Relaxed surfaces of MgTa2O6 (P42/mnm)

Miller indices refer to the conventional cell with roughly a = 4.7 Å, c = 9.2 Å. A slab's termination, or an adsorbate's site, needn't be the most stable one. Unless it was free, the lattice is the bulk crystal's, which may come from another functional.

A (110) slab with NH3 added as an adsorbate (H3Mg6NO36Ta12), relaxed in r2SCAN with the first 34 atoms held:
58
Lattice="6.6811 0 0 0 9.1908 0 0 0 24.2844" pbc="T T F"
O 0 0 6.249
O 0 2.968 6.258
O 0 6.222 6.258
Ta 0 1.564 7.382
O 2.075 1.633 7.391
O 4.606 1.633 7.391
Mg 0 4.595 7.369
O 2.117 4.595 7.396
O 4.564 4.595 7.396
Ta 0 7.627 7.382
O 2.075 7.558 7.391
O 4.606 7.558 7.391
Mg 3.341 0 7.566
Ta 3.341 3.043 7.709
Ta 3.341 6.147 7.709
O 0 0 8.82
O 0 2.933 8.938
O 0 6.258 8.938
O 3.341 0 9.615
O 3.341 3.036 9.561
O 3.341 6.155 9.561
Mg 0 0 10.892
Ta 3.341 1.488 10.892
O 1.416 1.635 10.892
O 5.265 1.635 10.892
Ta 0 3.069 10.892
O 1.284 4.595 10.892
Mg 3.341 4.595 10.892
O 5.397 4.595 10.892
Ta 0 6.121 10.892
O 1.416 7.556 10.892
O 5.265 7.556 10.892
Ta 3.341 7.703 10.892
O 3.341 0 12.169
O 3.361 3.04 12.198
O 3.343 6.194 12.253
O 6.663 2.94 12.854
O 6.651 6.267 12.859
O 6.666 0.018 12.971
Ta 3.344 3.078 14.042
Mg 3.354 0.041 14.176
Ta 3.301 6.191 14.172
O 2.084 4.574 14.27
O 2.055 7.657 14.298
Ta 0.001 1.607 14.413
O 2.078 1.663 14.393
O 4.612 1.655 14.406
O 4.551 4.605 14.418
Mg 6.663 4.633 14.369
O 4.614 7.583 14.424
Ta 6.672 7.672 14.366
O 0.002 0.026 15.537
O 0.012 3.015 15.539
O 0.114 6.264 15.538
H 1.825 6.11 16.438
N 2.859 6.112 16.426
H 3.194 5.287 16.91
H 3.185 6.917 16.949

A (110) slab with NH3 added as an adsorbate (H3Mg6NO36Ta12), relaxed in r2SCAN with the first 34 atoms held:
58
Lattice="6.6811 0 0 0 9.1908 0 0 0 24.2844" pbc="T T F"
O 0 0 6.249
O 0 2.968 6.258
O 0 6.222 6.258
Ta 0 1.564 7.382
O 2.075 1.633 7.391
O 4.606 1.633 7.391
Mg 0 4.595 7.369
O 2.117 4.595 7.396
O 4.564 4.595 7.396
Ta 0 7.627 7.382
O 2.075 7.558 7.391
O 4.606 7.558 7.391
Mg 3.341 0 7.566
Ta 3.341 3.043 7.709
Ta 3.341 6.147 7.709
O 0 0 8.82
O 0 2.933 8.938
O 0 6.258 8.938
O 3.341 0 9.615
O 3.341 3.036 9.561
O 3.341 6.155 9.561
Mg 0 0 10.892
Ta 3.341 1.488 10.892
O 1.416 1.635 10.892
O 5.265 1.635 10.892
Ta 0 3.069 10.892
O 1.284 4.595 10.892
Mg 3.341 4.595 10.892
O 5.397 4.595 10.892
Ta 0 6.121 10.892
O 1.416 7.556 10.892
O 5.265 7.556 10.892
Ta 3.341 7.703 10.892
O 3.341 0 12.169
O 3.331 3.048 12.204
O 3.331 6.143 12.204
O 0.009 2.941 12.854
O 0.008 6.25 12.854
O 0.021 0 12.974
Ta 3.335 3.047 14.051
Ta 3.335 6.144 14.051
Mg 3.35 0 14.404
Ta 0.004 1.574 14.386
O 2.068 1.656 14.402
O 4.625 1.676 14.355
O 2.112 4.596 14.396
O 4.56 4.596 14.394
Mg 6.677 4.595 14.437
O 2.069 7.535 14.402
O 4.625 7.515 14.355
Ta 0.004 7.617 14.387
O 6.626 0 15.542
O 6.679 2.956 15.55
O 6.679 6.235 15.551
N 3.616 0.003 16.556
H 4.625 0.015 16.704
H 3.228 0.81 17.033
H 3.248 8.38 17.035
